Relaxed surfaces of Sr5As4 (Cmce)

Miller indices refer to the conventional cell with roughly a = 16.0 Å, b = 8.1 Å, c = 8.2 Å. A slab's termination, or an adsorbate's site, needn't be the most stable one. Unless it was free, the lattice is the bulk crystal's, which may come from another functional.

A (001) slab (16 As and 20 Sr atoms), relaxed in r2SCAN+rVV10:
36
Lattice="8.1144 0 0 -4.0572 8.0366 0 0 0 30.2997" pbc="T T F"
Sr 2.88 2.484 7.925
Sr -1.177 5.552 7.925
As 4.823 0 8.374
Sr 7.974 0 8.92
As 0.152 3.087 8.975
As 4.209 4.95 8.975
As 2.973 0 10.065
Sr 5.531 2.387 10.421
Sr 1.474 5.65 10.421
Sr 1.34 2.29 11.792
Sr -2.718 5.746 11.792
As 7.17 0 12.203
Sr 4.014 0 13.095
As 4.01 3.198 13.09
As -0.047 4.839 13.09
As 0.82 0 14.043
Sr 6.688 2.364 14.462
Sr 2.631 5.672 14.462
Sr 2.631 2.364 15.838
Sr -1.427 5.672 15.838
As 4.877 0 16.257
Sr 8.071 0 17.205
As -0.047 3.198 17.21
As 4.01 4.839 17.21
As 3.113 0 18.097
Sr 5.397 2.29 18.508
Sr 1.34 5.746 18.508
Sr 1.474 2.387 19.879
Sr -2.583 5.65 19.879
As 7.03 0 20.235
As 4.209 3.087 21.325
As 0.152 4.95 21.325
Sr 3.917 0 21.38
As 0.766 0 21.926
Sr -1.177 2.484 22.374
Sr 2.88 5.552 22.374

A (100) slab (16 As and 20 Sr atoms), relaxed in r2SCAN+rVV10:
36
Lattice="8.1144 0 0 0 8.1559 0 0 0 29.7647" pbc="T T F"
As 4.057 0 7.81
As 0 4.078 7.81
Sr 1.494 1.507 8.496
Sr 5.551 2.571 8.496
Sr 2.563 5.585 8.496
Sr 6.621 6.649 8.496
As 7.227 0.896 10.825
As 3.17 3.182 10.825
As 4.944 4.973 10.825
As 0.887 7.26 10.825
Sr 4.057 0 10.903
Sr 0 4.078 10.903
Sr 1.364 1.333 13.216
Sr 5.421 2.745 13.216
Sr 2.693 5.411 13.216
Sr 6.75 6.823 13.216
As 4.057 0 14.05
As 0 4.078 14.05
As 0 0 15.715
As 4.057 4.078 15.715
Sr 5.421 1.333 16.549
Sr 1.364 2.745 16.549
Sr 6.75 5.411 16.549
Sr 2.693 6.823 16.549
Sr 0 0 18.862
As 3.17 0.896 18.94
As 7.227 3.182 18.94
Sr 4.057 4.078 18.862
As 0.887 4.973 18.94
As 4.944 7.26 18.94
Sr 5.551 1.507 21.268
Sr 1.494 2.571 21.268
Sr 6.621 5.585 21.268
Sr 2.563 6.649 21.268
As 0 0 21.954
As 4.057 4.078 21.954

A (010) slab (24 As and 30 Sr atoms), relaxed in r2SCAN+rVV10:
54
Lattice="8.1559 0 0 0 16.0731 0 0 0 26.247" pbc="T T F"
Sr 6.923 2.34 7.998
Sr 5.311 5.696 7.998
Sr 5.311 10.377 7.998
Sr 6.923 13.733 7.998
As 0.75 0 8.453
As 3.328 8.037 8.453
Sr 3.869 0 8.975
As 4.121 3.108 8.97
As 8.113 4.928 8.97
Sr 0.209 8.037 8.975
As 8.113 11.145 8.97
As 4.121 12.965 8.97
As 7.034 0 10.122
As 5.2 8.037 10.122
Sr 1.383 2.384 10.457
Sr 2.695 5.653 10.457
Sr 2.695 10.421 10.457
Sr 1.383 13.689 10.457
Sr 5.407 2.337 11.75
Sr 6.826 5.7 11.75
Sr 6.826 10.373 11.75
Sr 5.407 13.737 11.75
As 3.188 0 12.199
As 0.89 8.037 12.199
Sr 0 0 13.123
As 0 3.188 13.123
As 4.078 4.849 13.123
Sr 4.078 8.037 13.123
As 4.078 11.224 13.123
As 0 12.885 13.123
As 4.968 0 14.048
As 7.266 8.037 14.048
Sr 2.748 2.337 14.497
Sr 1.33 5.7 14.497
Sr 1.33 10.373 14.497
Sr 2.748 13.737 14.497
Sr 6.773 2.384 15.79
Sr 5.461 5.653 15.79
Sr 5.461 10.421 15.79
Sr 6.773 13.689 15.79
As 1.122 0 16.125
As 2.956 8.037 16.125
Sr 4.287 0 17.272
As 4.035 3.108 17.276
As 0.043 4.928 17.276
Sr 7.947 8.037 17.272
As 0.043 11.145 17.276
As 4.035 12.965 17.276
As 7.406 0 17.794
As 4.828 8.037 17.794
Sr 1.233 2.34 18.249
Sr 2.845 5.696 18.249
Sr 2.845 10.377 18.249
Sr 1.233 13.733 18.249

A (112) slab (24 As and 30 Sr atoms), relaxed in r2SCAN+rVV10 with the first 20 atoms held:
54
Lattice="9.0026 0 0 1.6888 16.6253 0 0 0 25.6686" pbc="T T F"
As 6.77 0.294 10.862
Sr 3.517 7.468 11.254
As 9.267 14.641 11.646
As 2.093 10.368 11.853
Sr 7.969 11.413 11.945
As 6.342 8.71 11.953
As 2.521 1.068 12.331
Sr 2.026 4.131 12.525
Sr 6.14 15.262 12.492
Sr 5.346 2.311 13.03
Sr 3.18 13.267 12.989
Sr 9.2 7.98 13.072
Sr 8.665 0.491 13.535
Sr 6.24 5.985 13.569
As 8.17 3.554 13.73
Sr 4.412 9.834 14.115
As 6.038 12.537 14.108
As 1.285 10.879 14.207
As 3.113 6.606 14.415
Sr 8.863 13.78 14.807
Sr 7.538 1.761 7.468
As 1.192 2.298 8.383
Sr 2.703 5.187 8.379
As 3.785 8.215 8.354
As 5.707 3.942 8.513
As 8.136 11.402 8.737
Sr 0.91 8.914 9.103
Sr 7.271 14.2 9.056
Sr 6.537 6.888 9.378
Sr 1.806 12.531 9.526
Sr 3.904 1.667 9.647
Sr 5.247 10.621 9.613
As 4.49 13.893 10.064
Sr 2.586 16.338 10.131
Sr 8.141 3.472 10.514
As 9.576 6.175 10.518
As 4.929 4.512 10.834
As 5.761 0.038 15.17
As 3.907 4.421 15.294
Sr 2.743 1.071 15.52
As 2.827 15.028 15.591
As 9.033 2.373 15.866
Sr 0.88 5.146 16.024
As 7.845 7.4 15.99
Sr 7.078 10.624 16.438
Sr 6.274 3.02 16.502
Sr 1.496 8.879 16.58
Sr 5.831 14.325 16.691
Sr 5.05 7.053 17.031
Sr 2.499 12.368 17.034
As 4.217 9.848 17.332
Sr 9.572 15.988 17.512
As 5.027 0.534 17.556
As 8.606 12.941 17.688
